Relaxed surfaces of TiIn3Pd4 (Pmmn)

Miller indices refer to the conventional cell with roughly a = 4.6 Å, b = 6.5 Å, c = 9.2 Å. A slab's termination, or an adsorbate's site, needn't be the most stable one. Unless it was free, the lattice is the bulk crystal's, which may come from another functional.

A (001) slab (12 In, 16 Pd and 4 Ti atoms), relaxed in r2SCAN:
32
Lattice="4.5231 0 0 0 6.6317 0 0 0 30.4692" pbc="T T F"
In 0 0 7.166
In 0 3.316 7.276
Pd 2.262 1.748 7.49
Pd 2.262 4.884 7.49
Ti 2.262 3.316 9.544
In 2.262 0 9.589
Pd 0 1.697 9.666
Pd 0 4.935 9.666
Ti 0 0 11.798
Pd 2.262 1.611 11.803
In 0 3.316 11.818
Pd 2.262 5.021 11.803
Pd 0 1.605 14.028
Pd 0 5.027 14.028
In 2.262 0 14.065
In 2.262 3.316 14.087
In 0 0 16.382
Pd 2.262 1.711 16.441
In 0 3.316 16.404
Pd 2.262 4.921 16.441
In 2.262 0 18.651
Pd 0 1.705 18.666
Ti 2.262 3.316 18.671
Pd 0 4.927 18.666
Pd 2.262 1.619 20.803
Pd 2.262 5.013 20.803
Ti 0 0 20.925
In 0 3.316 20.88
Pd 0 1.568 22.979
Pd 0 5.064 22.979
In 2.262 0 23.194
In 2.262 3.316 23.303
